Relaxed crystal structures

Nb4N5 (I4/m), relaxed in PBE:
{"group": "I4/m", "cell": {"a": 6.895, "c": 4.291}, "sites": [["Nb", "8h", 0.1047, 0.2842, 0], ["N", "2a", 0, 0, 0], ["N", "8h", 0.1938, 0.5929, 0]]}

NbN (P-6m2), relaxed in PBE:
{"group": "P-6m2", "cell": {"a": 2.961, "c": 2.882}, "sites": [["Nb", "1a", 0, 0, 0], ["N", "1d", "1/3", "2/3", 0.5]]}

CrNbN (P4/nmm), relaxed in PBE:
{"group": "P4/nmm", "origin": 2, "cell": {"a": 3.023, "c": 7.373}, "sites": [["Cr", "2c", 0.25, 0.25, 0.0857], ["N", "2c", 0.25, 0.25, 0.3608], ["Nb", "2c", 0.25, 0.25, 0.6758]]}

Nb2N3 (Pnma), relaxed in PBE:
{"group": "Pbnm", "cell": {"a": 8.148, "b": 8.251, "c": 2.999}, "sites": [["Nb", "4c", 0.3131, 0.9785, 0.25], ["Nb", "4c", 0.5045, 0.3056, 0.25], ["N", "4c", 0.8736, 0.0462, 0.25], ["N", "4c", 0.548, 0.8787, 0.25], ["N", "4c", 0.2017, 0.2215, 0.25]]}

CrNbN2 (P-6m2), relaxed in PBE:
{"group": "P-6m2", "cell": {"a": 2.876, "c": 5.461}, "sites": [["Nb", "1a", 0, 0, 0], ["Cr", "1b", 0, 0, 0.5], ["N", "2h", "1/3", "2/3", 0.2647]]}

CrNbN2 (P-6m2), no spin, relaxed in PBE:
{"group": "P-6m2", "cell": {"a": 2.857, "c": 5.45}, "sites": [["Nb", "1a", 0, 0, 0], ["Cr", "1b", 0, 0, 0.5], ["N", "2h", "1/3", "2/3", 0.2671]]}

NbMoN2 (P63/mmc), relaxed in PBE:
{"group": "P6_3/mmc", "cell": {"a": 2.909, "c": 11.47}, "sites": [["Mo", "2a", 0, 0, 0], ["Nb", "2b", 0, 0, 0.25], ["N", "4f", "1/3", "2/3", 0.1256]]}

VN (P63/mmc), relaxed in PBE:
{"group": "P6_3/mmc", "cell": {"a": 2.75, "c": 5.301}, "sites": [["V", "2a", 0, 0, 0], ["N", "2c", "1/3", "2/3", 0.25]]}

Nb3Mo2N6 (P-6m2), relaxed in PBE:
{"group": "P-6m2", "cell": {"a": 2.939, "c": 15.346}, "sites": [["Nb", "1a", 0, 0, 0], ["Nb", "2g", 0, 0, 0.1883], ["Mo", "2g", 0, 0, 0.3731], ["N", "2h", "1/3", "2/3", 0.0943], ["N", "2h", "1/3", "2/3", 0.2819], ["N", "2h", "1/3", "2/3", 0.4548]]}

Nb3CN2 (P-3m1), relaxed in PBE:
{"group": "P-3m1", "cell": {"a": 3.13, "c": 7.768}, "sites": [["C", "1a", 0, 0, 0], ["Nb", "2d", "1/3", "2/3", 0.1609], ["N", "2d", "2/3", "1/3", 0.3342], ["Nb", "1b", 0, 0, 0.5]]}

TiNb2MoN4 (R-3m), relaxed in PBE:
{"group": "R-3m", "cell": {"a": 2.966, "c": 32.612}, "sites": [["Mo", "3a", 0, 0, 0], ["Ti", "3b", 0, 0, 0.5], ["Nb", "6c", 0, 0, 0.0868], ["N", "6c", 0, 0, 0.2898], ["N", "6c", 0, 0, 0.2047]]}

Nb2Re2N3 (P63/mmc), relaxed in PBE:
{"group": "P6_3/mmc", "cell": {"a": 2.92, "c": 21.27}, "sites": [["Re", "4f", "1/3", "2/3", 0.0475], ["N", "4f", "2/3", "1/3", 0.1147], ["Nb", "4f", "1/3", "2/3", 0.1818], ["N", "2d", "2/3", "1/3", 0.25]]}
